Relaxed structures from a DFT study of one Li atom on free-standing monolayer 1H-MoS2 with two neighbouring empty S columns

They can include metastable forms and reference structures, such as a clean host or a free molecule. Learned potentials proposed many of the starting structures, and made any amorphous part.

A slab (LiMo27S50, net moment 1 μB), relaxed in r2SCAN+rVV10:
78
Lattice="14.2758 8.2421 0 -14.2758 8.2421 0 0 0 17" pbc="T T F"
S -2.208 15.189 6.449
S -2.324 4 6.542
S 0.752 3.993 6.539
S -5.54 4.109 6.541
S -3.96 6.843 6.543
S -0.792 6.84 6.539
S 2.375 6.831 6.542
S -7.176 6.872 6.547
S 5.562 6.859 6.547
S 8.786 6.885 6.541
S -12.1 9.49 6.544
S -5.556 9.615 6.549
S -2.362 9.632 6.538
S 0.796 9.62 6.535
S 3.958 9.627 6.54
S 7.175 9.617 6.541
S 10.458 9.615 6.528
S -7.131 12.36 6.549
S -3.92 12.39 6.539
S 5.528 12.375 6.544
S -0.724 12.464 6.52
S 2.305 12.461 6.538
S 3.94 4.065 6.554
S -10.458 6.898 6.554
S -8.784 9.61 6.557
Mo -0.695 16.002 7.98
Mo -2.185 2.167 8.078
Mo 0.623 2.167 8.082
Mo -7.147 5.033 8.093
Mo -3.943 4.99 8.09
Mo -0.785 4.979 8.087
Mo 2.358 4.979 8.094
Mo 5.544 5.016 8.099
Mo -12.115 7.711 8.096
Mo -8.788 7.787 8.099
Mo -5.56 7.771 8.095
Mo -2.371 7.779 8.09
Mo 0.792 7.771 8.088
Mo 3.961 7.778 8.092
Mo 7.176 7.783 8.091
Mo 10.43 7.806 8.071
Mo -10.394 10.481 8.109
Mo -7.158 10.525 8.1
Mo -3.947 10.55 8.091
Mo 5.559 10.535 8.091
Mo 8.786 10.523 8.089
Mo -0.767 10.571 8.084
Mo 2.357 10.564 8.086
Mo -5.515 13.292 8.09
Mo -2.302 13.347 8.072
Mo 3.912 13.31 8.09
Mo 0.764 13.482 8.069
S -2.322 3.996 9.627
S 0.747 3.992 9.635
S -5.538 4.106 9.64
S 3.938 4.079 9.647
S -3.956 6.841 9.64
S -0.791 6.84 9.637
S 2.371 6.835 9.641
S -10.459 6.891 9.637
S -7.172 6.868 9.645
S 5.564 6.866 9.64
S 8.805 6.892 9.629
S -8.775 9.607 9.649
S -5.548 9.616 9.642
S -2.356 9.635 9.638
S 0.795 9.624 9.636
S 3.954 9.631 9.638
S 7.177 9.617 9.638
S 10.468 9.605 9.629
S -7.123 12.366 9.645
S -3.905 12.404 9.632
S 5.525 12.373 9.639
S -0.723 12.476 9.628
S 2.293 12.462 9.623
S -2.121 15.241 9.631
S 2.157 1.251 9.68
Li -0.119 0.6 10.551

A slab (LiMo27S50, net moment 1 μB), relaxed in r2SCAN+rVV10:
78
Lattice="14.2758 8.2421 0 -14.2758 8.2421 0 0 0 17" pbc="T T F"
S -2.166 15.207 6.44
S 2.163 1.261 6.488
S -2.316 4.027 6.473
S 0.76 3.995 6.493
S -5.539 4.115 6.488
S 3.941 4.079 6.497
S 7.148 4.127 6.494
S 2.38 6.841 6.49
S -10.459 6.909 6.501
S -7.174 6.879 6.49
S -3.957 6.853 6.486
S -0.784 6.853 6.485
S 5.567 6.87 6.495
S 8.797 6.892 6.494
S -8.784 9.617 6.496
S -5.554 9.623 6.493
S -2.358 9.641 6.486
S 0.8 9.631 6.485
S 3.961 9.638 6.49
S 7.178 9.627 6.493
S 10.452 9.614 6.476
S -3.912 12.4 6.493
S 5.527 12.384 6.493
S -0.726 12.474 6.48
S 2.302 12.472 6.492
Mo -2.182 2.193 8.003
Mo 0.616 2.183 8.048
Mo 3.879 2.247 8.047
Mo -7.146 5.043 8.04
Mo -3.939 5 8.032
Mo -0.777 4.993 8.033
Mo 2.362 4.99 8.044
Mo 5.546 5.025 8.043
Mo -12.111 7.728 8.043
Mo -8.786 7.795 8.042
Mo -5.558 7.779 8.038
Mo -2.367 7.787 8.035
Mo 0.798 7.782 8.037
Mo 3.966 7.788 8.04
Mo 7.181 7.791 8.041
Mo 10.435 7.808 8.029
Mo -7.159 10.532 8.042
Mo 5.561 10.545 8.041
Mo 8.788 10.533 8.039
Mo -3.946 10.554 8.04
Mo -0.765 10.575 8.036
Mo 2.36 10.574 8.037
Mo -5.513 13.297 8.04
Mo -2.303 13.347 8.04
Mo 3.911 13.321 8.039
Mo 0.761 13.488 8.03
Mo -0.671 15.992 7.999
S 2.167 1.266 9.608
S -2.313 4.009 9.567
S 0.751 4.007 9.591
S -5.536 4.12 9.585
S 3.942 4.083 9.591
S 7.151 4.128 9.59
S -3.954 6.849 9.583
S 2.377 6.846 9.59
S -10.456 6.905 9.583
S -7.171 6.878 9.589
S -0.786 6.851 9.584
S 5.568 6.872 9.588
S 8.805 6.894 9.581
S -8.779 9.616 9.59
S -5.551 9.621 9.586
S -2.356 9.638 9.587
S 0.8 9.631 9.587
S 3.957 9.64 9.588
S 7.178 9.627 9.588
S 10.479 9.614 9.581
S -3.912 12.399 9.586
S 5.526 12.385 9.587
S -0.719 12.471 9.588
S 2.298 12.473 9.578
S -2.137 15.22 9.617
Li -1.486 1.039 10.56

A slab (LiMo27S50, net moment 1 μB), relaxed in r2SCAN+rVV10:
78
Lattice="14.2758 8.2421 0 -14.2758 8.2421 0 0 0 17" pbc="T T F"
S 12.083 7.004 6.438
S -2.326 3.999 6.489
S 0.751 3.973 6.498
S -5.538 4.119 6.482
S 3.934 4.07 6.493
S 7.145 4.128 6.491
S -0.79 6.837 6.49
S 2.367 6.832 6.487
S -10.44 6.904 6.491
S -7.165 6.883 6.487
S -3.952 6.853 6.488
S 5.554 6.864 6.49
S 8.779 6.896 6.49
S -12.104 9.487 6.484
S -8.776 9.616 6.495
S -5.546 9.628 6.492
S -2.353 9.645 6.49
S 0.791 9.631 6.485
S 3.953 9.632 6.484
S 7.167 9.622 6.484
S 10.438 9.619 6.478
S -3.913 12.414 6.491
S 5.539 12.38 6.483
S -0.728 12.487 6.473
S 2.325 12.467 6.471
Mo 0.633 2.133 8.04
Mo -2.215 2.157 8.028
Mo -7.141 5.043 8.034
Mo -3.941 4.998 8.034
Mo -0.786 4.97 8.036
Mo 2.355 4.979 8.039
Mo 5.538 5.02 8.039
Mo 8.755 5.062 8.038
Mo -12.081 7.688 8.045
Mo -8.776 7.794 8.041
Mo -5.551 7.783 8.038
Mo -2.366 7.786 8.038
Mo 0.791 7.775 8.037
Mo 3.954 7.782 8.036
Mo 7.164 7.79 8.037
Mo 10.404 7.816 8.037
Mo 13.513 7.899 7.999
Mo -10.393 10.48 8.044
Mo -7.154 10.533 8.04
Mo 5.556 10.542 8.033
Mo 8.774 10.534 8.034
Mo -3.941 10.566 8.038
Mo -0.763 10.586 8.037
Mo 2.357 10.574 8.029
Mo 3.931 13.316 8.03
Mo -2.302 13.374 8.027
Mo 0.802 13.5 8
S -2.327 3.996 9.575
S 0.749 3.976 9.58
S -5.538 4.119 9.585
S 3.935 4.074 9.588
S 7.147 4.13 9.587
S -3.951 6.849 9.585
S -0.79 6.836 9.584
S 2.368 6.835 9.586
S -10.434 6.891 9.588
S -7.162 6.878 9.587
S 5.553 6.868 9.584
S 8.778 6.897 9.584
S 12.107 7.022 9.616
S -12.099 9.488 9.605
S -8.772 9.615 9.588
S -5.544 9.628 9.585
S -2.354 9.645 9.585
S 0.797 9.63 9.582
S 3.951 9.637 9.58
S 7.166 9.626 9.584
S 10.438 9.626 9.585
S -3.907 12.42 9.579
S 5.536 12.379 9.581
S -0.715 12.51 9.578
S 2.31 12.478 9.565
Li 0.144 14.674 10.562

A slab (LiMo27S50, net moment 1 μB), relaxed in r2SCAN+rVV10:
78
Lattice="14.2758 8.2421 0 -14.2758 8.2421 0 0 0 17" pbc="T T F"
S 0.906 0.546 6.387
S 0.765 3.993 6.439
S -2.339 4.187 6.415
S -10.472 6.907 6.441
S 10.481 9.669 6.447
S 2.405 12.397 6.443
S -2.169 15.174 6.439
S 3.998 4.098 6.455
S -5.531 4.154 6.471
S 7.195 4.153 6.461
S 2.419 6.817 6.471
S -7.19 6.916 6.481
S -3.963 6.915 6.458
S -0.76 6.9 6.451
S 5.622 6.888 6.463
S 8.852 6.922 6.474
S -8.762 9.645 6.456
S 0.847 9.619 6.462
S 4.015 9.612 6.464
S 7.216 9.644 6.464
S -5.529 9.653 6.46
S -2.328 9.657 6.454
S -3.877 12.408 6.457
S -0.669 12.44 6.458
S 5.564 12.383 6.47
Mo 0.213 2.237 7.954
Mo 3.995 2.317 8.008
Mo -2.211 2.441 7.982
Mo 2.421 4.952 8.01
Mo -7.137 5.064 8.021
Mo -3.956 5.089 8.015
Mo -0.769 5.068 8.003
Mo 5.599 5.054 8.012
Mo -12.145 7.441 8.028
Mo -8.818 7.849 8.017
Mo -5.557 7.826 8.014
Mo -2.353 7.822 8.011
Mo 0.833 7.78 8.011
Mo 4.013 7.773 8.017
Mo 7.226 7.812 8.013
Mo 10.495 7.844 8.002
Mo 2.427 10.533 8.018
Mo 5.601 10.54 8.021
Mo -7.124 10.555 8.01
Mo -3.918 10.572 8.009
Mo -0.726 10.56 8.011
Mo 8.812 10.563 8.016
Mo -5.467 13.314 8.007
Mo -2.265 13.334 8.005
Mo 3.963 13.305 8.026
Mo 0.925 13.361 8.013
Mo -0.46 15.83 8.002
S 0.752 3.96 9.549
S 8.859 6.921 9.541
S 0.832 0.58 9.639
S 3.998 4.096 9.563
S -5.53 4.153 9.565
S -2.325 4.169 9.591
S 2.414 6.814 9.554
S -10.458 6.915 9.61
S -7.187 6.921 9.554
S -3.959 6.919 9.569
S -0.76 6.895 9.564
S 5.625 6.884 9.564
S 0.841 9.616 9.564
S 4.012 9.609 9.573
S 7.221 9.638 9.569
S -8.761 9.652 9.565
S -5.528 9.658 9.561
S -2.33 9.659 9.565
S 10.512 9.666 9.555
S -7.077 12.396 9.557
S -3.876 12.409 9.555
S -0.674 12.441 9.56
S 2.396 12.397 9.596
S 5.567 12.381 9.575
S -2.171 15.172 9.565
Li -0.863 2.212 10.613

A slab (LiMo27S50, net moment 1 μB), relaxed in r2SCAN+rVV10:
78
Lattice="14.2758 8.2421 0 -14.2758 8.2421 0 0 0 17" pbc="T T F"
S 4.002 4.18 6.522
S -8.713 9.624 6.513
S 0.825 0.559 6.556
S 0.759 3.98 6.604
S -5.528 4.151 6.586
S -2.328 4.184 6.552
S 7.204 4.17 6.572
S 2.412 6.835 6.596
S -10.484 6.925 6.565
S -7.184 6.908 6.591
S -3.957 6.91 6.574
S -0.762 6.892 6.58
S 5.632 6.912 6.582
S 8.869 6.935 6.6
S -2.33 9.647 6.575
S 0.843 9.614 6.586
S 4.011 9.621 6.582
S -5.51 9.652 6.563
S 7.219 9.652 6.584
S 10.508 9.673 6.598
S -3.865 12.415 6.582
S -0.685 12.412 6.566
S 2.379 12.4 6.574
S 5.549 12.391 6.589
S -2.126 15.183 6.577
Mo 4.077 2.39 8.054
Mo -2.193 2.471 8.145
Mo 2.422 4.976 8.131
Mo -7.137 5.063 8.132
Mo -3.96 5.09 8.136
Mo -0.775 5.078 8.149
Mo 5.6 5.072 8.116
Mo -8.821 7.847 8.117
Mo -5.552 7.828 8.123
Mo -2.356 7.818 8.135
Mo 0.827 7.785 8.139
Mo 4.015 7.787 8.137
Mo 7.234 7.825 8.136
Mo 10.51 7.842 8.141
Mo -0.735 10.548 8.137
Mo 2.421 10.534 8.14
Mo 5.596 10.547 8.138
Mo -7.114 10.551 8.098
Mo -3.914 10.569 8.126
Mo 8.812 10.567 8.138
Mo -5.459 13.323 8.125
Mo -2.242 13.325 8.139
Mo 0.842 13.318 8.144
Mo 3.937 13.316 8.141
Mo 0.192 2.259 8.151
Mo -12.162 7.474 8.154
Mo -0.411 15.725 8.162
S 0.752 4.009 9.716
S 3.989 4.119 9.697
S -5.532 4.156 9.685
S -2.342 4.187 9.734
S 2.415 6.833 9.676
S -10.456 6.929 9.713
S -7.187 6.922 9.655
S -3.968 6.919 9.688
S -0.768 6.908 9.699
S 5.629 6.893 9.681
S 8.862 6.923 9.668
S 0.84 9.614 9.692
S 4.013 9.618 9.695
S 7.218 9.649 9.691
S -8.761 9.656 9.662
S -5.534 9.658 9.67
S -2.341 9.65 9.69
S 10.501 9.671 9.686
S -7.077 12.393 9.658
S -3.876 12.407 9.676
S -0.69 12.407 9.713
S 2.382 12.399 9.709
S 5.556 12.392 9.684
S -2.153 15.17 9.715
S 0.814 0.536 9.797
Li 2.354 2.325 10.487

A slab (LiMo27S50, net moment 1 μB), relaxed in r2SCAN+rVV10:
78
Lattice="14.2758 8.2421 0 -14.2758 8.2421 0 0 0 17" pbc="T T F"
Li -1.326 1.005 6.449
S 0.941 0.547 7.34
S 0.74 4.013 7.37
S 3.974 4.076 7.407
S -5.517 4.174 7.402
S -2.331 4.157 7.388
S 7.202 4.164 7.411
S 2.405 6.82 7.418
S -10.436 6.9 7.374
S -7.164 6.934 7.41
S -3.945 6.929 7.404
S -0.767 6.905 7.408
S 5.611 6.877 7.404
S 8.837 6.93 7.417
S 12.116 7.025 7.428
S 0.838 9.636 7.411
S 4.015 9.608 7.397
S 7.214 9.641 7.395
S -8.738 9.661 7.4
S -5.504 9.68 7.409
S -2.317 9.686 7.408
S 10.48 9.684 7.4
S 2.442 12.389 7.367
S 5.599 12.378 7.387
S -3.842 12.456 7.431
S -0.643 12.499 7.419
Mo -7.119 5.077 8.947
Mo -12.176 7.317 8.93
Mo -8.784 7.864 8.948
Mo 5.61 10.542 8.947
Mo 8.799 10.581 8.948
Mo 4.01 13.286 8.943
Mo 0.338 2.3 8.957
Mo -2.233 2.407 8.98
Mo 2.389 4.945 8.954
Mo 5.584 5.045 8.955
Mo -3.941 5.095 8.96
Mo -0.773 5.064 8.963
Mo 8.808 5.097 8.962
Mo -5.541 7.841 8.956
Mo -2.348 7.841 8.962
Mo 0.826 7.793 8.96
Mo 4.01 7.772 8.953
Mo 7.215 7.813 8.954
Mo 10.448 7.861 8.971
Mo 13.573 8.12 9.041
Mo -10.284 10.536 8.957
Mo 2.437 10.53 8.955
Mo -7.106 10.57 8.957
Mo -3.897 10.602 8.962
Mo -0.717 10.598 8.963
Mo -2.223 13.403 8.973
Mo 1.026 13.376 8.96
S 0.755 4.005 10.54
S 3.974 4.075 10.503
S -5.525 4.167 10.501
S -2.341 4.165 10.547
S 7.196 4.163 10.506
S 2.41 6.818 10.493
S -10.449 6.902 10.5
S -7.171 6.928 10.491
S -3.952 6.929 10.514
S -0.765 6.905 10.518
S 5.609 6.879 10.503
S 8.825 6.931 10.507
S -13.209 8.822 10.54
S 0.844 9.636 10.508
S 4.022 9.61 10.507
S 7.215 9.649 10.504
S -8.74 9.653 10.509
S -5.508 9.676 10.509
S -2.318 9.686 10.518
S 10.445 9.687 10.514
S 2.455 12.392 10.541
S 5.596 12.381 10.504
S -3.848 12.452 10.501
S -0.639 12.496 10.515
S 12.07 7.008 10.551

A slab (LiMo27S50, net moment 1 μB), relaxed in r2SCAN+rVV10:
78
Lattice="14.2758 8.2421 0 -14.2758 8.2421 0 0 0 17" pbc="T T F"
S 0.711 4.042 6.514
S -5.55 4.123 6.544
S 3.953 4.08 6.517
S -2.357 4.151 6.488
S 2.393 6.828 6.539
S -10.44 6.852 6.521
S -7.187 6.891 6.544
S -3.981 6.903 6.525
S -0.793 6.905 6.518
S -8.789 9.636 6.522
S 0.822 9.617 6.533
S 3.994 9.606 6.545
S 10.469 9.638 6.547
S -5.554 9.656 6.537
S -2.362 9.659 6.527
S -0.707 12.436 6.522
S 2.358 12.397 6.53
S 7.174 4.149 6.552
S 5.604 6.867 6.554
S 8.864 6.923 6.583
S 7.203 9.62 6.558
S -3.879 12.435 6.556
S 5.543 12.357 6.551
S -2.056 15.266 6.608
S 2.037 1.219 6.718
Mo 3.877 2.255 8.029
Mo -2.204 2.397 8.048
Mo 0.331 2.308 8.111
Mo -7.15 5.048 8.092
Mo 2.364 4.965 8.072
Mo 5.559 5.025 8.095
Mo -3.97 5.067 8.076
Mo -0.804 5.077 8.077
Mo -12.092 7.539 8.112
Mo -8.813 7.807 8.081
Mo -5.571 7.814 8.084
Mo -2.38 7.82 8.08
Mo 0.804 7.78 8.08
Mo 3.987 7.766 8.095
Mo 7.213 7.794 8.112
Mo 10.502 7.838 8.129
Mo -7.156 10.547 8.091
Mo 2.395 10.529 8.093
Mo 5.582 10.522 8.106
Mo 8.794 10.547 8.105
Mo -3.939 10.575 8.089
Mo -0.755 10.553 8.083
Mo -5.481 13.314 8.106
Mo -2.25 13.348 8.109
Mo 3.933 13.282 8.101
Mo 0.824 13.356 8.087
Mo -0.372 15.789 8.214
S 3.927 4.042 9.608
S -5.542 4.145 9.64
S -2.349 4.14 9.639
S 7.166 4.137 9.641
S 2.384 6.814 9.628
S -7.188 6.903 9.629
S -3.976 6.897 9.635
S -0.794 6.901 9.638
S 5.588 6.859 9.647
S -8.823 9.632 9.604
S -5.555 9.647 9.636
S 0.814 9.607 9.639
S -2.359 9.65 9.639
S -3.884 12.408 9.644
S 5.547 12.367 9.649
S 0.712 4.032 9.65
S -10.445 6.89 9.669
S 8.846 6.909 9.653
S 3.982 9.602 9.652
S 7.2 9.622 9.661
S 10.513 9.673 9.653
S -0.694 12.414 9.651
S 2.35 12.403 9.655
S -2.093 15.173 9.736
S 0.965 0.627 9.804
Li -1.331 1.07 10.512

A slab (LiMo27S50, net moment 1 μB), relaxed in r2SCAN+rVV10:
78
Lattice="14.2758 8.2421 0 -14.2758 8.2421 0 0 0 17" pbc="T T F"
S 0.827 0.484 6.522
S -2.329 4.176 6.505
S -3.933 6.9 6.547
S -8.673 9.623 6.522
S -0.772 12.389 6.522
S 0.743 3.966 6.562
S 3.938 3.999 6.568
S -5.531 4.134 6.562
S 7.176 4.159 6.565
S 2.413 6.803 6.577
S -7.105 6.893 6.552
S -0.746 6.891 6.553
S 5.596 6.867 6.567
S 8.843 6.928 6.581
S -10.378 7.058 6.563
S -5.502 9.647 6.554
S -2.333 9.637 6.551
S 0.855 9.634 6.562
S 3.991 9.642 6.561
S 7.194 9.651 6.569
S 10.488 9.655 6.568
S -3.918 12.396 6.561
S 5.526 12.432 6.574
S 2.336 12.509 6.566
S -2.143 15.142 6.565
Mo 0.218 2.221 8.121
Mo -2.216 2.463 8.097
Mo 2.374 4.921 8.114
Mo 5.563 5.018 8.113
Mo -7.122 5.069 8.11
Mo -3.954 5.077 8.104
Mo -0.776 5.054 8.112
Mo 8.782 5.077 8.115
Mo -8.678 7.83 8.114
Mo -5.513 7.814 8.11
Mo -2.34 7.806 8.109
Mo 0.84 7.785 8.11
Mo 3.999 7.781 8.112
Mo 7.203 7.811 8.115
Mo 10.49 7.831 8.113
Mo -11.639 8.382 8.12
Mo -10.229 10.352 8.116
Mo -0.749 10.535 8.112
Mo -7.073 10.567 8.114
Mo -3.916 10.556 8.114
Mo 2.409 10.589 8.11
Mo 5.572 10.571 8.112
Mo 8.8 10.558 8.119
Mo -2.318 13.29 8.122
Mo 0.649 13.359 8.112
Mo 3.924 13.406 8.111
Mo -0.36 15.563 8.109
S 2.413 6.806 9.646
S 8.84 6.927 9.649
S 5.526 12.433 9.647
S 0.745 3.979 9.665
S 3.939 3.999 9.66
S -5.53 4.145 9.66
S -2.34 4.174 9.695
S 7.175 4.158 9.663
S -7.101 6.892 9.67
S -3.933 6.897 9.667
S -0.748 6.892 9.668
S 5.593 6.867 9.659
S -10.371 7.045 9.661
S -8.671 9.62 9.707
S -5.503 9.643 9.671
S -2.332 9.633 9.672
S 0.856 9.633 9.659
S 3.989 9.643 9.66
S 7.187 9.65 9.661
S 10.504 9.658 9.669
S -3.925 12.389 9.673
S -0.762 12.381 9.706
S 2.339 12.508 9.656
S -2.15 15.136 9.688
S 0.849 0.496 9.751
Li -1.414 0.934 10.495

A slab (LiMo27S50, net moment 1 μB), relaxed in r2SCAN+rVV10:
78
Lattice="14.2758 8.2421 0 -14.2758 8.2421 0 0 0 17" pbc="T T F"
Li -1.268 0.938 6.515
S 0.71 4.038 7.196
S -2.358 4.142 7.24
S 3.969 4.1 7.198
S 7.186 4.155 7.248
S 2.397 6.833 7.236
S -10.43 6.86 7.206
S -7.178 6.891 7.246
S -3.974 6.895 7.247
S -0.787 6.888 7.239
S 5.616 6.879 7.248
S -8.769 9.64 7.203
S -2.356 9.644 7.239
S 0.824 9.614 7.241
S 3.994 9.615 7.245
S -5.548 9.65 7.241
S -0.711 12.418 7.234
S 2.351 12.407 7.238
S 2.096 1.255 7.338
S -5.537 4.133 7.261
S 8.888 6.929 7.294
S 7.209 9.627 7.262
S 10.507 9.638 7.273
S -3.881 12.424 7.255
S 5.542 12.37 7.252
S -2.023 15.253 7.313
Mo 3.901 2.271 8.706
Mo 0.387 2.244 8.762
Mo -2.234 2.407 8.83
Mo 2.368 4.96 8.759
Mo 5.568 5.035 8.786
Mo -7.151 5.052 8.798
Mo -3.965 5.073 8.813
Mo -0.788 5.052 8.795
Mo -12.122 7.594 8.77
Mo -8.812 7.82 8.768
Mo -5.571 7.815 8.794
Mo -2.373 7.81 8.799
Mo 0.813 7.775 8.788
Mo 3.995 7.769 8.791
Mo 7.222 7.798 8.81
Mo -0.753 10.543 8.795
Mo 2.397 10.536 8.796
Mo 5.581 10.532 8.803
Mo 8.801 10.546 8.818
Mo -7.154 10.55 8.786
Mo -3.936 10.569 8.794
Mo -5.475 13.314 8.808
Mo -2.257 13.334 8.814
Mo 3.926 13.302 8.796
Mo 0.799 13.359 8.802
Mo 10.52 7.838 8.857
Mo -0.363 15.764 9.001
S 0.753 3.973 10.326
S 3.938 4.049 10.293
S 7.166 4.142 10.338
S 2.397 6.803 10.323
S -10.477 6.927 10.335
S -7.199 6.91 10.33
S 5.596 6.864 10.342
S -8.822 9.636 10.298
S 0.824 9.606 10.347
S 3.987 9.606 10.35
S -5.558 9.652 10.339
S -3.886 12.401 10.35
S 5.537 12.38 10.348
S -5.547 4.144 10.356
S -2.346 4.162 10.389
S -3.978 6.91 10.356
S -0.776 6.886 10.352
S 8.851 6.908 10.361
S -2.356 9.646 10.352
S 7.197 9.63 10.359
S 10.47 9.672 10.373
S -0.705 12.408 10.365
S 2.347 12.417 10.357
S 0.991 0.644 10.485
S -2.114 15.137 10.465

A slab (LiMo27S50, net moment 1 μB), relaxed in r2SCAN+rVV10:
78
Lattice="14.2758 8.2421 0 -14.2758 8.2421 0 0 0 17" pbc="T T F"
Li -1.429 0.984 6.491
S 0.847 0.559 7.264
S 0.763 3.986 7.346
S 3.992 4.136 7.329
S -5.532 4.164 7.349
S -2.337 4.197 7.31
S -10.449 6.924 7.314
S -3.963 6.917 7.348
S -0.76 6.899 7.34
S -2.337 9.643 7.344
S 0.844 9.609 7.344
S 4.011 9.617 7.34
S 7.214 9.648 7.343
S -8.747 9.652 7.344
S 10.504 9.669 7.342
S -0.686 12.397 7.325
S 2.382 12.398 7.325
S 5.555 12.392 7.348
S -2.141 15.164 7.319
S 7.192 4.153 7.372
S 2.416 6.827 7.36
S -7.184 6.922 7.374
S 5.628 6.895 7.354
S 8.864 6.921 7.372
S -5.529 9.654 7.359
S -3.878 12.401 7.357
Mo 0.194 2.266 8.891
Mo 4.09 2.401 8.94
Mo -2.216 2.484 8.909
Mo 2.422 4.966 8.901
Mo -7.138 5.065 8.899
Mo -3.958 5.093 8.904
Mo -0.771 5.072 8.895
Mo 5.594 5.074 8.916
Mo -12.14 7.471 8.877
Mo -8.82 7.85 8.906
Mo -5.55 7.828 8.908
Mo -2.352 7.815 8.903
Mo 0.831 7.784 8.898
Mo 4.015 7.788 8.9
Mo 7.235 7.825 8.9
Mo 10.511 7.838 8.904
Mo -7.117 10.546 8.922
Mo -0.733 10.542 8.898
Mo 2.422 10.534 8.895
Mo 5.595 10.548 8.895
Mo -3.913 10.564 8.906
Mo 8.807 10.572 8.891
Mo -5.461 13.318 8.908
Mo -2.242 13.319 8.894
Mo 0.845 13.314 8.894
Mo 3.938 13.314 8.892
Mo -0.387 15.714 8.9
S 0.759 3.973 10.447
S -5.532 4.152 10.447
S 2.414 6.83 10.439
S -7.186 6.912 10.437
S 8.867 6.929 10.436
S 7.219 9.656 10.448
S 10.492 9.674 10.443
S 5.55 12.392 10.443
S 0.86 0.56 10.48
S -2.327 4.197 10.503
S 3.993 4.166 10.509
S 7.198 4.162 10.459
S -10.475 6.924 10.466
S -3.958 6.914 10.463
S -0.756 6.894 10.458
S 5.629 6.912 10.455
S -8.726 9.629 10.503
S -2.33 9.644 10.461
S 0.846 9.612 10.45
S 4.011 9.622 10.453
S -5.515 9.651 10.465
S -3.864 12.409 10.45
S -0.686 12.404 10.467
S 2.381 12.4 10.463
S -2.128 15.174 10.466

A slab (LiMo27S50, net moment 1 μB), relaxed in r2SCAN+rVV10:
78
Lattice="14.2758 8.2421 0 -14.2758 8.2421 0 0 0 17" pbc="T T F"
S 2.162 1.257 6.427
S -2.333 3.999 6.449
S -5.542 4.118 6.442
S 7.141 4.127 6.449
S -0.795 6.84 6.449
S 2.361 6.833 6.448
S -10.429 6.895 6.443
S -7.166 6.883 6.447
S -3.955 6.854 6.447
S 8.776 6.894 6.448
S 12.093 7.009 6.408
S -2.357 9.649 6.449
S 0.789 9.632 6.45
S 3.943 9.63 6.45
S 7.162 9.62 6.444
S 10.436 9.618 6.436
S 5.535 12.374 6.442
S -0.733 12.498 6.435
S 2.309 12.463 6.45
S 0.741 3.978 6.454
S 3.928 4.069 6.451
S 5.548 6.862 6.45
S -8.78 9.616 6.452
S -5.55 9.629 6.451
S -3.916 12.416 6.451
Mo 0.622 2.132 7.992
Mo -2.22 2.155 7.99
Mo -7.145 5.041 7.993
Mo -3.946 4.999 7.993
Mo -0.793 4.971 7.995
Mo 2.348 4.977 7.997
Mo 5.532 5.017 7.998
Mo 8.75 5.06 7.996
Mo -12.082 7.69 7.976
Mo -8.775 7.796 8
Mo -5.554 7.783 7.997
Mo -2.37 7.788 7.997
Mo 0.785 7.775 7.999
Mo 3.95 7.779 7.998
Mo 7.16 7.787 7.995
Mo 10.401 7.815 7.995
Mo 13.507 7.882 7.993
Mo -10.401 10.476 7.998
Mo -7.159 10.533 7.999
Mo 5.552 10.538 7.995
Mo 8.77 10.532 7.992
Mo -3.947 10.566 7.997
Mo -0.768 10.593 7.996
Mo 2.351 10.567 8.002
Mo 3.93 13.309 7.988
Mo -2.305 13.373 7.995
Mo 0.787 13.507 7.978
S -2.334 3.995 9.535
S 0.741 3.973 9.535
S -5.542 4.117 9.544
S 3.927 4.069 9.544
S 7.142 4.129 9.545
S -0.797 6.836 9.544
S 2.362 6.831 9.548
S -10.436 6.89 9.543
S -7.162 6.878 9.546
S -3.954 6.85 9.544
S 5.55 6.863 9.543
S 8.776 6.895 9.542
S -8.777 9.619 9.545
S -5.548 9.628 9.544
S -2.357 9.65 9.545
S 0.784 9.629 9.548
S 3.95 9.629 9.546
S 7.164 9.622 9.544
S 10.436 9.62 9.547
S -3.915 12.418 9.54
S 5.534 12.375 9.541
S -0.724 12.51 9.543
S 2.307 12.476 9.539
S 12.089 7.011 9.58
S -12.117 9.476 9.554
Li 1.614 14.678 10.592
